Relaxed point defects in AgNa3Y4Se2S6 (R-3m)

Each is one defect in a periodic cell, named by the atoms that it adds and removes. Nearby atoms may have rearranged, and its site needn't be the most stable one. Unless it was free, the lattice is the bulk crystal's, which may come from another functional.

One S vacancy (Ag4Na12S23Se8Y16, charge +2), relaxed in r2SCAN:
63
Lattice="-8.028 -4.635 6.614 0 9.27 6.614 -8.028 4.635 -6.614" pbc="T T T"
S -9.993 3.528 -4.78
S -7.962 7.048 -4.699
Y -8.037 2.307 -3.283
Y -12.032 2.356 -3.266
Y -10.019 5.843 -3.257
Se -7.929 4.703 -1.704
Na -4.013 0.035 0.031
Na -6.071 3.394 0.017
Na -9.99 3.485 -0.032
Na -8.155 6.936 0.048
Ag -4.107 6.085 0.167
Se -12.065 2.37 1.692
Se -3.987 2.369 1.705
S -2.084 5.883 1.743
Se -8.005 9.287 1.655
S -6.008 12.66 1.744
S -10.009 -1.154 1.824
S -6.007 -1.121 1.817
S -7.988 2.349 1.835
S -6.026 5.827 1.81
S -9.927 5.87 1.774
S -12.026 9.27 1.835
S -4.014 9.286 1.817
S -14.048 5.749 1.895
Y -14.048 0.943 3.057
Y -11.802 4.775 3.106
Y -8.001 -2.282 3.322
Y -9.996 1.183 3.261
Y -5.999 1.171 3.334
Y -7.997 4.63 3.331
Y -6.005 8.148 3.317
Y -9.996 8.174 3.347
Y -4.044 4.65 3.368
Y -14.033 8.15 3.361
S -12.077 0.056 4.726
S -10.076 3.518 4.736
S -3.984 0.038 4.821
S -1.952 3.559 4.785
S -8.009 6.97 4.814
S -10.017 10.461 4.808
S -6.005 10.452 4.809
Se -8.031 0.039 4.95
S -5.999 3.49 4.863
Se -12.023 6.901 4.921
Se -3.998 6.991 4.946
Ag -0.569 8.887 6.407
Ag -7.518 8.996 6.471
Na -9.952 -1.233 6.622
Na -6.021 -1.145 6.599
Na -8.134 2.409 6.552
Na -10.026 5.787 6.627
Na -2.046 5.758 6.634
Na -11.939 9.281 6.588
Na -6.006 5.843 6.657
Na -14.02 5.907 6.678
Ag -4.593 2.605 6.861
Se -8.001 4.645 8.319
Y -8.241 0.147 9.748
Y -10.057 3.558 9.921
Y -11.99 6.942 9.9
S -8.022 2.275 11.415
S -10.005 5.815 11.446
S -5.996 5.813 11.421

One S vacancy (Ag4Na12S23Se8Y16, charge +1, atomic moments summing to 0.4 μB), loosely relaxed in r2SCAN:
63
Lattice="-8.028 -4.635 6.614 0 9.27 6.614 -8.028 4.635 -6.614" pbc="T T T"
S -9.997 3.514 -4.808
S -6.019 3.485 -4.828
S -8.007 6.983 -4.766
Y -12.031 2.339 -3.286
Y -8.022 2.335 -3.288
Se -7.979 4.688 -1.689
Na -4.008 0.026 0.014
Na -6.041 3.444 0.004
Na -10.005 3.49 -0.019
Ag -4.022 6.341 0.143
Na -8.143 6.94 0.052
Se -12.038 2.344 1.675
Se -4 2.349 1.685
Se -8.014 9.289 1.675
S -10.019 -1.147 1.818
S -6.019 -1.126 1.799
S -7.998 2.324 1.816
S -14.038 5.799 1.831
S -10.005 5.828 1.807
S -6.003 5.82 1.809
S -2.024 5.826 1.782
S -12.024 9.262 1.814
S -3.999 9.279 1.829
Y -14.04 1.088 3.199
Y -11.94 4.69 3.21
Y -12.027 -2.301 3.289
Y -8.01 -2.296 3.297
Y -10.007 1.178 3.272
Y -5.999 1.176 3.316
Y -2.002 1.195 3.328
Y -8.027 4.627 3.315
Y -4.01 4.643 3.327
Y -14.041 8.14 3.321
Y -10.015 8.142 3.341
Y -6.003 8.139 3.308
S -3.998 0.022 4.798
S -12.053 0.056 4.786
S -10.072 3.489 4.774
S -5.993 3.49 4.835
S -1.968 3.518 4.795
S -8.006 6.976 4.816
S -10.005 10.447 4.795
S -6.022 10.439 4.821
Se -8.023 0.018 4.929
Se -12.04 6.92 4.922
Se -4.008 6.975 4.934
Ag -0.419 9.004 6.469
Ag -7.629 9.057 6.501
Na -9.981 -1.219 6.614
Na -6.017 -1.155 6.605
Na -8.109 2.343 6.588
Na -10.036 5.789 6.616
Na -6.018 5.828 6.635
Na -2.033 5.771 6.626
Na -12.009 9.284 6.588
Na -14.034 5.893 6.68
Ag -4.462 2.559 6.771
Se -8.021 4.641 8.302
Y -8.097 0.058 9.84
Y -10.032 3.516 9.932
S -8.016 2.308 11.427
S -10.013 5.805 11.434
S -6.016 5.811 11.403

One Se vacancy (Ag4Na12S24Se7Y16, charge +2), loosely relaxed in r2SCAN:
63
Lattice="-8.028 -4.635 6.614 0 9.27 6.614 -8.028 4.635 -6.614" pbc="T T T"
S -9.95 3.526 -4.77
S -6.078 3.525 -4.75
S -8.021 6.887 -4.748
Y -4.025 2.342 -3.292
Y -11.989 2.353 -3.282
Y -8.012 9.248 -3.284
Na -6.005 3.427 -0.012
Na -10.045 3.473 0.015
Na -8.064 6.99 -0.011
Ag -4.006 6.957 0.391
Se -11.97 2.36 1.621
Se -4.067 2.365 1.617
Se -8.019 9.206 1.614
S -10.025 -1.146 1.827
S -6.011 -1.149 1.824
S -8.019 2.342 1.795
S -14.031 5.793 1.829
S -10.011 5.792 1.796
S -6.038 5.786 1.759
S -2 5.799 1.825
S -12.025 9.276 1.832
S -4.007 9.275 1.823
Y -13.881 1.264 3.147
Y -2.16 1.251 3.138
Y -8.026 11.406 3.134
Y -8.022 -2.319 3.342
Y -9.994 1.174 3.327
Y -6.044 1.161 3.309
Y -8.042 4.631 3.321
Y -12.009 4.659 3.331
Y -4.014 4.674 3.305
Y -14.051 8.119 3.341
Y -10.035 8.091 3.314
Y -5.994 8.096 3.303
S -12.105 0.045 4.794
S -3.94 0.056 4.787
S -14.037 3.402 4.801
S -2.004 3.413 4.764
S -10.046 3.467 4.815
S -5.992 3.475 4.808
S -8.011 6.977 4.816
S -9.952 10.471 4.784
S -6.076 10.465 4.766
Se -4.012 6.956 4.944
Se -8.012 0.018 4.957
Se -12.017 6.957 4.957
Na -10.057 -1.124 6.577
Na -5.978 -1.095 6.596
Na -8.066 2.328 6.637
Na -10.047 5.731 6.628
Na -14.031 5.762 6.579
Na -6.023 5.807 6.63
Na -2.022 5.752 6.591
Na -11.962 9.276 6.596
Na -4.054 9.281 6.592
Ag -4.477 2.581 6.765
Ag -8.031 8.776 6.762
Se -8.009 4.647 8.318
Y -10.012 3.491 9.943
S -8.023 2.312 11.448
S -10.035 5.804 11.449
S -5.992 5.81 11.439
Ag -8.008 4.647 12.881

One Se vacancy (Ag4Na12S24Se7Y16, charge +1, atomic moments summing to 0.3 μB), relaxed in r2SCAN:
63
Lattice="-8.028 -4.635 6.614 0 9.27 6.614 -8.028 4.635 -6.614" pbc="T T T"
S -9.991 3.505 -4.787
S -6.044 3.51 -4.789
S -8.014 6.918 -4.783
Y -12.017 2.332 -3.299
Y -4.027 2.34 -3.294
Y -8.016 9.25 -3.294
Na -12.008 0.014 -0.017
Na -10.017 3.489 -0.01
Na -6.04 3.457 -0.032
Na -8.056 6.949 -0.031
Ag -4.018 6.952 0.295
Se -12.02 2.327 1.665
Se -4.023 2.326 1.655
Se -8.023 9.262 1.653
S -10.023 -1.147 1.81
S -6.021 -1.137 1.804
S -8.021 2.33 1.814
S -14.033 5.8 1.811
S -10.018 5.797 1.811
S -6.021 5.796 1.784
S -2.006 5.805 1.808
S -12.024 9.264 1.805
S -4.006 9.269 1.812
Y -13.993 1.194 3.244
Y -2.049 1.201 3.232
Y -8.014 11.534 3.232
Y -8.018 -2.31 3.319
Y -10.019 1.166 3.317
Y -6.019 1.166 3.31
Y -12.028 4.645 3.318
Y -8.035 4.635 3.317
Y -4.003 4.643 3.299
Y -14.039 8.119 3.317
Y -10.028 8.112 3.312
Y -6.01 8.119 3.3
S -12.081 0.033 4.808
S -3.954 0.027 4.789
S -14.036 3.425 4.806
S -2.003 3.435 4.788
S -10.048 3.469 4.808
S -5.99 3.476 4.815
S -8.016 6.98 4.817
S -9.976 10.466 4.79
S -6.058 10.453 4.791
Se -8.016 0.012 4.938
Se -12.023 6.954 4.937
Se -4.016 6.951 4.925
Na -10.034 -1.149 6.602
Na -5.999 -1.143 6.6
Na -8.068 2.329 6.611
Na -14.039 5.804 6.611
Na -10.053 5.752 6.619
Na -6.018 5.796 6.616
Na -2.007 5.794 6.604
Na -4.018 9.27 6.603
Ag -4.389 2.528 6.728
Ag -8.029 8.864 6.725
Se -8.019 4.643 8.307
Y -10.021 3.485 9.931
S -8.017 2.329 11.427
S -10.02 5.797 11.429
S -6.016 5.796 11.43
Ag -8.015 4.643 12.978

One Na vacancy (Ag4Na11S24Se8Y16, charge -1), relaxed in r2SCAN:
63
Lattice="-8.028 -4.635 6.614 0 9.27 6.614 -8.028 4.635 -6.614" pbc="T T T"
S -10.052 3.461 -4.764
S -8.025 6.937 -4.808
S -6.051 3.434 -4.746
Y -12.04 2.314 -3.295
Y -8.045 2.301 -3.284
Y -10.037 5.764 -3.313
Y -6.003 5.78 -3.293
Se -8.037 4.635 -1.661
Na -6.023 3.436 -0.022
Na -10.088 3.469 -0.002
Ag -12.039 6.973 0.024
Na -8.04 6.95 0.004
Ag -8.566 0.104 0.06
Ag -4.01 6.991 0.059
Ag -15.104 0.338 0.202
Se -12.066 2.3 1.677
Se -4.012 2.307 1.671
Se -8.045 9.256 1.684
S -10.022 -1.172 1.804
S -6.012 -1.163 1.81
S -8.028 2.306 1.791
S -14.044 5.791 1.791
S -10.049 5.797 1.806
S -6.013 5.789 1.797
S -2.027 5.781 1.785
S -12.044 9.249 1.805
S -4.026 9.232 1.776
Y -10.059 1.145 3.264
Y -6.025 1.135 3.287
Y -12.047 4.629 3.311
Y -8.031 4.634 3.302
Y -4.016 4.624 3.292
Y -0.004 4.636 3.303
Y -14.045 8.096 3.323
Y -10.06 8.104 3.345
Y -6.03 8.112 3.304
S -12.032 0 4.804
S -4.019 0.027 4.819
S -14.052 3.464 4.811
S -10.039 3.457 4.791
S -6.009 3.456 4.791
S -2.024 3.459 4.793
S -8.03 6.946 4.797
S -10.022 10.43 4.798
S -6.011 10.412 4.783
Se -8.037 -0.003 4.919
Se -4.012 6.939 4.92
Se -12.058 6.954 4.94
Na -10.016 -1.216 6.591
Na -5.981 -1.104 6.602
Na -8.033 2.304 6.597
Na -14.07 5.837 6.615
Na -10.054 5.805 6.599
Na -6.028 5.807 6.609
Na -1.99 5.818 6.609
Na -4.005 9.257 6.604
Se -8.027 4.616 8.267
Y -10.029 3.477 9.907
Y -12.033 6.942 9.898
Y -8.046 6.951 9.884
S -6.056 5.818 11.349
S -8.039 2.298 11.378
S -10.047 5.783 11.366

One Ag vacancy (Ag3Na12S24Se8Y16, charge -1), relaxed in r2SCAN:
63
Lattice="-8.028 -4.635 6.614 0 9.27 6.614 -8.028 4.635 -6.614" pbc="T T T"
S -10.043 3.468 -4.758
S -6.01 3.467 -4.754
S -8.026 6.964 -4.758
Y -8.028 2.335 -3.314
Y -10.011 5.779 -3.316
Y -6.039 5.784 -3.315
Se -8.026 4.632 -1.656
Na -12.106 0.001 -0.002
Na -14.062 3.428 -0.012
Na -1.98 3.431 0.002
Na -10.045 3.467 -0.01
Na -6.009 3.467 -0.007
Na -8.029 6.963 -0.008
Na -6.058 10.477 -0.012
Se -12.04 2.315 1.685
Se -4.01 2.314 1.687
Se -8.028 9.272 1.68
S -10.021 -1.135 1.784
S -6.035 -1.138 1.786
S -8.029 2.311 1.806
S -14.02 5.794 1.781
S -10.041 5.795 1.807
S -6.014 5.798 1.807
S -2.034 5.795 1.786
S -12.028 9.246 1.787
S -4.026 9.243 1.785
Y -10.032 1.149 3.304
Y -6.025 1.15 3.302
Y -16.052 4.632 3.302
Y -12.049 4.636 3.303
Y -8.026 4.632 3.303
Y -4.009 4.638 3.304
Y -10.037 8.112 3.303
Y -6.016 8.114 3.304
Y -12.038 11.586 3.303
S -12.028 0.025 4.816
S -4.024 0.028 4.813
S -14.017 3.47 4.821
S -10.043 3.47 4.797
S -6.01 3.468 4.798
S -2.036 3.469 4.813
S -8.027 6.957 4.797
S -10.017 10.399 4.82
S -6.038 10.401 4.818
Se -8.026 -0.007 4.932
Se -12.044 6.953 4.929
Se -4.009 6.953 4.924
Ag -12.041 2.319 6.613
Na -8.027 2.306 6.61
Ag -4.012 2.317 6.611
Na -10.046 5.798 6.612
Na -6.008 5.799 6.61
Na -1.975 5.836 6.602
Ag -8.028 9.268 6.611
Na -3.956 9.268 6.614
Se -8.027 4.635 8.263
Y -10.022 3.484 9.921
Y -6.033 3.478 9.918
Y -12.039 6.948 9.92
Y -8.031 6.938 9.922
S -8.027 2.307 11.357
S -10.04 5.794 11.361
S -6.012 5.794 11.354

One Y vacancy (Ag4Na12S24Se8Y15, charge -3), relaxed in r2SCAN:
63
Lattice="-8.028 -4.635 6.614 0 9.27 6.614 -8.028 4.635 -6.614" pbc="T T T"
S -10.011 3.503 -4.817
S -6.03 3.46 -4.797
S -8.013 6.906 -4.819
Y -6.02 5.784 -3.294
Se -8.037 4.612 -1.694
S -9.751 8.049 -1.722
Na -3.979 0.005 -0.009
Na -6.003 3.545 0.02
Na -2.001 3.486 0.017
Na -10.069 3.552 0.01
Na -8.022 6.954 -0.004
Na -5.995 10.352 -0.013
Ag -7.614 0.234 0.123
Se -12.047 2.299 1.663
Se -4.023 2.34 1.673
S -6.308 5.853 1.718
Se -8.027 9.289 1.69
S -10.042 -1.167 1.829
S -6.049 -1.141 1.816
S -8.057 2.277 1.785
S -14.02 5.799 1.842
S -10.067 5.81 1.849
S -12.045 9.311 1.842
S -4.019 9.267 1.846
Ag -4.012 5.282 1.931
Y -4.014 -2.302 3.31
Y -10.058 1.154 3.337
Y -5.994 1.244 3.335
Y -2.044 1.249 3.331
Y -16.001 4.623 3.294
Y -12.042 4.629 3.305
Y -8.092 4.644 3.318
Y -5.995 8.021 3.286
Y -2.042 8.019 3.276
Y -10.046 8.117 3.284
Y -8.038 11.585 3.305
Y -4.019 11.565 3.299
Ag -4.012 4.018 4.616
S -12.049 -0.049 4.766
S -4.019 -0.003 4.768
S -14.026 3.454 4.755
S -10.071 3.46 4.769
S -8.053 6.993 4.814
S -10.034 10.436 4.795
S -6.053 10.399 4.803
Se -8.033 -0.024 4.92
S -6.303 3.418 4.892
Se -4.011 6.927 4.937
Se -12.046 6.961 4.944
Ag -0.34 9.065 6.526
Na -6.024 -1.121 6.626
Na -8.019 2.323 6.604
Na -10.036 5.775 6.608
Na -6.034 5.768 6.584
Na -2.016 5.753 6.597
Na -12.051 9.265 6.613
S -9.746 1.216 8.318
Se -8.031 4.653 8.305
Y -6.009 3.472 9.887
Y -8.033 6.947 9.921
S -8.009 2.357 11.446
S -10.013 5.759 11.414
S -6.023 5.793 11.396

One Y vacancy (Ag4Na12S24Se8Y15, charge -2, atomic moments summing to 0.7 μB), relaxed in r2SCAN:
63
Lattice="-8.028 -4.635 6.614 0 9.27 6.614 -8.028 4.635 -6.614" pbc="T T T"
S -10.022 3.518 -4.819
S -6.03 3.453 -4.795
S -8.015 6.903 -4.809
Y -12.042 2.338 -3.288
Y -8.031 2.316 -3.3
Y -6.008 5.78 -3.291
Se -8.033 4.615 -1.684
S -9.772 8.069 -1.729
Na -12.051 -0.003 0.004
Na -10.073 3.546 0.015
Na -6.008 3.544 0
Na -8.035 6.965 -0.008
Na -10.049 10.368 0.004
Na -5.991 10.351 -0.012
Ag -7.739 0.206 0.075
Se -12.042 2.304 1.671
S -6.31 5.847 1.708
Se -8.029 9.289 1.694
S -10.037 -1.169 1.834
S -6.042 -1.106 1.812
S -8.047 2.277 1.792
Se -4.017 2.458 1.75
S -14.015 5.805 1.835
S -10.066 5.819 1.85
S -4.017 9.248 1.848
S -12.047 9.322 1.848
Ag -4.011 5.362 1.878
Y -8.031 -2.319 3.309
Y -10.056 1.158 3.342
Y -15.97 4.624 3.287
Y -12.042 4.634 3.309
Y -8.119 4.644 3.316
Y -6.016 8.033 3.27
Y -2.013 8.027 3.258
Y -10.054 8.118 3.297
Y -4.016 11.561 3.296
Y -6.019 1.23 3.352
Y -2.016 1.224 3.351
Ag -4.014 4.012 4.514
S -12.044 -0.056 4.778
S -4.017 0.016 4.771
S -14.027 3.448 4.762
S -10.066 3.463 4.778
S -8.045 6.995 4.811
S -10.027 10.442 4.806
S -6.038 10.379 4.824
Se -8.028 -0.019 4.928
S -6.283 3.448 4.896
Se -4.01 6.809 4.88
Se -12.047 6.96 4.953
Ag -0.305 9.044 6.531
Na -9.985 -1.195 6.626
Na -6.018 -1.143 6.621
Na -8.008 2.328 6.601
Na -10.037 5.776 6.61
Na -6.039 5.798 6.617
Na -4.016 9.257 6.616
S -9.743 1.203 8.3
Se -8.027 4.653 8.303
Y -6.002 3.471 9.894
S -8.016 2.344 11.435
S -10.023 5.732 11.423
S -6.026 5.8 11.4

One interstitial S atom (Ag4Na12S25Se8Y16, charge -2), loosely relaxed in r2SCAN:
65
Lattice="-8.028 -4.635 6.614 0 9.27 6.614 -8.028 4.635 -6.614" pbc="T T T"
S -6.035 3.446 -4.76
S -10.039 3.474 -4.771
S -8.059 6.955 -4.765
Y -8.028 2.33 -3.301
Y -10.018 5.784 -3.302
Y -5.996 5.806 -3.169
Se -8.068 4.61 -1.637
Na -10.295 3.328 -0.335
Na -4.044 -0.014 0.041
Na -10.061 10.406 0.038
Na -6.095 3.459 0.091
Na -8.082 6.893 0.096
Ag -15.423 0.359 0.265
S -7.691 1.591 1.492
S -10.511 6.456 1.487
Se -12.304 2.17 1.608
Se -3.985 2.322 1.701
Se -8.009 9.292 1.701
S -10.078 -1.204 1.808
S -14.114 5.776 1.81
S -6.098 5.748 1.934
S -2.026 5.768 1.881
S -4.041 9.267 1.883
S -9.626 3.713 2.017
Y -9.946 1.313 3.092
Y -11.866 4.638 3.089
Y -5.995 1.042 3.29
Y -4.008 4.611 3.333
Y -6.039 8.124 3.334
Y -10.122 8.193 3.287
Y -12.017 -2.251 3.377
Y -15.991 4.622 3.376
Y -2.011 8.105 3.382
Y -7.963 4.668 3.623
S -11.999 0.036 4.819
S -4.021 -0.028 4.784
S -13.999 3.493 4.816
S -2.003 3.483 4.785
S -10.062 10.434 4.789
S -6.009 10.427 4.786
Se -8.073 0.009 4.91
S -5.994 3.383 4.876
Se -12.053 6.909 4.912
S -8.096 7.02 4.872
Se -4.049 6.93 4.969
S -10.107 3.435 5.053
Ag -4.045 2.316 6.197
Ag -8.035 9.243 6.207
Na -10.055 -1.141 6.597
Na -6.089 -1.084 6.608
Na -14.04 5.764 6.599
Na -12.012 9.174 6.61
Na -8.083 2.231 6.685
Na -10.135 5.79 6.684
Na -6.025 5.793 6.706
Ag -11.617 2.563 6.926
Se -8.082 4.604 8.304
S -4.136 4.742 8.459
S -5.986 7.951 8.461
Y -6.038 3.434 9.903
Y -4.043 6.931 9.922
Y -8.071 6.958 9.903
S -8.039 2.317 11.443
S -10.041 5.779 11.44
S -6.086 5.754 11.435

One interstitial S atom (Ag4Na12S25Se8Y16, charge -1, atomic moments summing to 0.7 μB), relaxed in r2SCAN:
65
Lattice="-8.028 -4.635 6.614 0 9.27 6.614 -8.028 4.635 -6.614" pbc="T T T"
S -10.039 3.522 -4.758
S -6.113 3.529 -4.771
S -8.066 6.997 -4.783
Y -8.071 2.378 -3.28
Y -6.038 5.837 -3.287
Y -12.047 2.336 -3.18
Y -4.063 2.339 -3.203
Se -8.066 4.699 -1.664
Na -12.162 0.004 0.049
Na -6.022 3.629 0.016
Na -10.153 3.692 0.014
Na -6.06 10.46 0.049
Na -4.018 0.001 0.056
Ag -15.961 0.221 0.065
Na -8.051 6.986 0.052
S -7.899 0.397 1.535
Se -12.095 2.372 1.661
Se -4.046 2.372 1.668
Se -8.068 9.307 1.735
S -8.152 2.838 1.769
S -14.082 5.84 1.846
S -2.056 5.843 1.837
S -10.107 5.89 1.875
S -6.041 5.872 1.883
S -12.054 9.248 1.864
S -4.067 9.255 1.857
Y -8.063 -2.153 3.131
Y -9.98 1.16 3.13
Y -6.076 1.182 3.239
Y -2.049 1.199 3.315
Y -12.081 4.665 3.339
Y -4.051 4.678 3.33
Y -0.036 4.683 3.336
Y -6.034 8.151 3.341
Y -2.026 8.179 3.349
Y -10.092 8.149 3.355
Y -8.062 4.739 3.471
S -12.045 0.1 4.809
S -4.064 0.097 4.821
S -14.087 3.511 4.83
S -10.107 3.46 4.83
S -6.013 3.472 4.841
S -2.052 3.51 4.831
S -6.047 10.486 4.835
S -8.057 6.979 4.892
S -10.084 10.482 4.862
Se -8.066 0.048 4.959
Se -12.099 6.982 4.972
Se -4.03 6.986 4.967
Ag -8.084 9.285 5.773
Na -10.061 -1.101 6.602
Na -6.084 -1.1 6.622
Ag -11.887 2.335 6.579
Na -8.062 2.321 6.64
Ag -4.026 2.453 6.689
Na -5.956 5.724 6.655
Na -10.147 5.761 6.662
Na -2.026 5.844 6.658
Se -8.064 4.66 8.285
S -5.773 7.882 8.435
S -10.348 7.96 8.42
Y -6.077 3.528 9.96
S -8.067 2.353 11.447
S -10.002 5.838 11.436
S -6.134 5.831 11.448

One interstitial Se atom (Ag4Na12S24Se9Y16, charge -2), loosely relaxed in r2SCAN:
65
Lattice="-8.028 -4.635 6.614 0 9.27 6.614 -8.028 4.635 -6.614" pbc="T T T"
S -10.039 3.473 -4.763
S -6.076 3.525 -4.735
S -8.011 6.875 -4.736
Y -12.042 2.317 -3.26
Y -8.028 2.299 -3.273
Y -10.05 5.802 -3.269
Y -6.042 5.78 -3.268
Y -4.014 2.355 -3.116
Y -7.997 9.253 -3.122
Se -8.05 4.619 -1.647
Na -12.042 -0.027 0.085
Na -6.122 3.379 0.055
Na -1.906 3.379 0.053
Na -14.07 3.486 0.084
Na -10.014 3.487 0.084
Na -8.148 6.91 0.055
Se -4.015 6.963 1.474
Se -12.042 2.317 1.73
Se -4.014 2.273 1.656
Se -8.062 9.289 1.655
S -6.465 5.519 1.811
S -6.019 -1.161 1.851
S -9.98 -1.111 1.882
S -8.046 2.24 1.88
S -13.979 5.817 1.874
S -10.106 5.817 1.875
S -12.043 9.275 1.85
Y -4.015 4.742 3.081
Y -5.929 8.06 3.085
Y -8.027 -2.337 3.342
Y -10.015 1.145 3.346
Y -6.006 1.169 3.344
Y -12.044 4.653 3.346
Y -14.066 8.118 3.34
Y -10.02 8.119 3.339
Y -8.055 4.616 3.495
S -4.014 -0.004 4.848
S -5.938 3.456 4.838
S -2.088 3.457 4.834
S -8.002 7.029 4.831
S -10.035 10.426 4.849
S -6.076 10.363 4.835
S -12.042 -0.023 4.872
S -14.069 3.484 4.865
S -10.017 3.484 4.865
Se -4.014 6.953 4.932
Se -8.005 -0.016 4.965
Se -12.041 6.976 4.963
Ag -12.043 2.313 5.608
Ag -4.008 2.395 6.648
Na -5.98 5.815 6.601
Na -2.048 5.815 6.601
Ag -7.938 9.227 6.619
Na -4.014 9.222 6.603
Ag -0.088 9.233 6.629
Na -7.91 2.274 6.67
Na -14.078 5.925 6.667
Na -10.008 5.923 6.669
Se -7.995 4.654 8.269
S -9.595 0.884 8.424
S -12.044 5.163 8.431
Y -10.128 3.424 9.698
S -8.056 2.395 11.445
S -9.98 5.727 11.449
S -6.019 5.791 11.462

One interstitial Na atom (Ag4Na13S24Se8Y16, charge +1), loosely relaxed in r2SCAN:
65
Lattice="-8.028 -4.635 6.614 0 9.27 6.614 -8.028 4.635 -6.614" pbc="T T T"
S -9.949 3.505 -4.706
S -5.933 3.516 -4.709
S -7.93 6.987 -4.707
Y -11.978 2.334 -3.276
Y -7.936 2.331 -3.225
Y -9.961 5.839 -3.23
Se -7.965 4.655 -1.612
Na -11.91 0.033 0.05
Na -10.085 10.089 0.048
Ag -7.993 -0.014 0.068
Na -4.324 0.106 0.058
Na -9.977 3.494 0.067
Na -5.961 3.509 0.062
Na -13.935 3.569 0.051
Ag -12.028 6.937 0.069
Na -7.959 6.975 0.062
Na -15.511 0.301 0.162
Se -3.933 2.333 1.723
Se -7.96 9.311 1.723
S -9.96 -1.127 1.847
S -5.97 -1.126 1.827
Se -11.982 2.34 1.753
S -13.965 5.82 1.844
S -5.921 5.833 1.85
S -1.941 5.778 1.786
S -11.971 9.267 1.833
S -3.981 9.305 1.786
S -7.944 2.338 1.858
S -9.967 5.832 1.852
Y -11.978 -2.298 3.339
Y -7.945 -2.28 3.29
Y -3.937 4.646 3.318
Y -15.989 4.657 3.336
Y -13.961 8.137 3.292
Y -5.958 8.14 3.318
Y -13.956 1.195 3.439
Y -9.94 1.189 3.356
Y -5.95 1.186 3.364
Y -11.952 4.676 3.359
Y -7.945 4.669 3.353
Y -9.952 8.13 3.368
S -3.935 0.023 4.84
S -9.959 3.501 4.847
S -5.911 3.497 4.85
S -1.951 3.482 4.835
S -5.973 10.443 4.838
S -9.958 10.454 4.845
S -11.941 0.023 4.872
S -13.963 3.526 4.873
S -7.934 7.005 4.852
Se -3.909 6.994 4.945
Se -7.948 -0.005 4.97
Se -11.987 7 4.971
Ag -1.758 8.245 6.112
Ag -12.011 2.324 6.422
Na -9.964 -1.16 6.641
Na -7.933 2.325 6.61
Na -14.004 5.845 6.641
Na -5.925 5.813 6.615
Na -9.97 5.85 6.626
Se -7.932 4.671 8.261
Y -9.989 3.484 9.715
S -7.974 2.371 11.402
S -9.942 5.791 11.396
S -5.931 5.826 11.398

One interstitial Ag atom (Ag5Na12S24Se8Y16, charge +1), relaxed in r2SCAN:
65
Lattice="-8.028 -4.635 6.614 0 9.27 6.614 -8.028 4.635 -6.614" pbc="T T T"
S -10.024 3.483 -4.753
S -6.04 3.454 -4.808
S -8.056 6.949 -4.811
Y -6.08 5.761 -3.395
Y -12.039 2.313 -3.263
Y -8.039 2.306 -3.269
Y -4.015 2.309 -3.265
Y -10.042 5.787 -3.269
Y -8.035 9.272 -3.268
Se -8.003 4.644 -1.67
Na -10.025 3.484 0.004
Na -6.021 3.461 0.025
Na -2.007 3.46 0.025
Na -8.039 6.955 0.025
Na -6.031 10.436 0.027
Ag -8.124 0.048 0.121
Na -4.014 0.004 0.082
Ag -15.97 0.066 0.113
Ag -12.046 6.853 0.105
Na -10.03 10.422 0.08
Ag -4.015 6.954 1.368
Se -12.041 2.314 1.678
Se -4.015 2.343 1.738
Se -8.003 9.253 1.734
S -10.018 -1.183 1.805
S -8.001 2.314 1.802
S -14.059 5.82 1.806
S -10.025 5.821 1.806
S -6.031 -1.154 1.861
S -6.071 5.762 1.895
S -1.958 5.762 1.89
S -12.043 9.253 1.862
S -4.013 9.329 1.897
Y -9.974 1.124 3.219
Y -12.042 4.697 3.216
Y -8.019 -2.326 3.345
Y -6.015 1.152 3.345
Y -8.023 4.635 3.348
Y -14.052 8.123 3.346
Y -10.032 8.125 3.346
Y -4.012 4.564 3.465
Y -6.083 8.145 3.464
Y -1.944 8.141 3.464
S -12.041 -0.062 4.783
S -4.015 0.018 4.849
S -14.099 3.504 4.784
S -9.986 3.502 4.784
Se -8.051 0.009 4.945
S -6.029 3.453 4.874
S -1.994 3.453 4.873
Se -12.042 6.922 4.942
S -8.051 6.948 4.874
S -10.016 10.417 4.857
S -6.033 10.446 4.875
Se -4.014 6.95 5.004
Ag -12.044 2.314 5.313
Na -6.031 -1.153 6.618
Na -8.016 2.32 6.637
Na -10.025 5.799 6.639
Na -12.044 9.255 6.618
Na -6.025 5.786 6.695
Se -8.054 4.619 8.348
S -8.003 2.312 11.488
S -10.021 5.808 11.489
S -6.038 5.783 11.468

One interstitial Y atom (Ag4Na12S24Se8Y17, charge +3), relaxed in r2SCAN:
65
Lattice="-8.028 -4.635 6.614 0 9.27 6.614 -8.028 4.635 -6.614" pbc="T T T"
S -5.987 3.588 -4.835
S -7.916 6.923 -4.836
S -9.844 3.584 -4.74
Y -11.962 2.367 -3.256
Y -7.942 2.328 -3.193
Y -9.982 5.857 -3.194
Se -7.946 4.68 -1.642
Na -5.954 3.529 0.045
Na -13.912 3.632 0.048
Na -7.943 6.982 0.046
Na -11.835 0.035 0.056
Na -4.51 0.148 0.063
Y -15.731 0.186 0.085
Na -9.957 3.52 0.05
Na -10.168 9.909 0.066
Ag -8.257 0.132 0.189
Ag -12.069 6.72 0.194
Se -3.922 2.315 1.695
Se -11.974 2.357 1.731
Se -7.985 9.351 1.696
S -7.933 2.341 1.833
S -5.936 5.84 1.818
S -1.896 5.794 1.799
S -9.972 5.864 1.825
S -3.957 9.364 1.807
S -5.945 -1.155 1.882
S -9.965 -1.127 1.853
S -13.986 5.831 1.853
S -12.002 9.333 1.889
Y -11.959 -2.289 3.328
Y -7.949 -2.246 3.267
Y -9.931 1.226 3.343
Y -3.955 4.641 3.256
Y -15.991 4.69 3.325
Y -11.928 4.69 3.343
Y -7.923 4.7 3.336
Y -13.944 8.137 3.271
Y -5.988 8.153 3.259
Y -13.921 1.232 3.449
Y -5.953 1.21 3.37
Y -9.954 8.135 3.372
S -11.949 0.007 4.836
S -9.941 3.527 4.848
S -5.898 3.51 4.832
S -1.905 3.508 4.754
S -13.994 3.552 4.837
S -7.938 7.034 4.83
S -5.939 10.492 4.755
S -3.93 0.038 4.853
Se -4.01 6.947 4.892
S -9.957 10.479 4.851
Se -7.953 0.005 4.966
Se -11.998 7.008 4.97
Ag -2.115 8.037 6.119
Ag -11.976 2.349 6.158
Na -10.001 -1.071 6.629
Na -7.928 2.346 6.605
Na -13.954 5.774 6.632
Na -5.98 5.827 6.607
Na -9.958 5.86 6.61
Se -7.938 4.683 8.285
Y -10.004 3.489 9.696
S -7.969 2.484 11.509
S -9.856 5.758 11.511
S -5.979 5.813 11.518
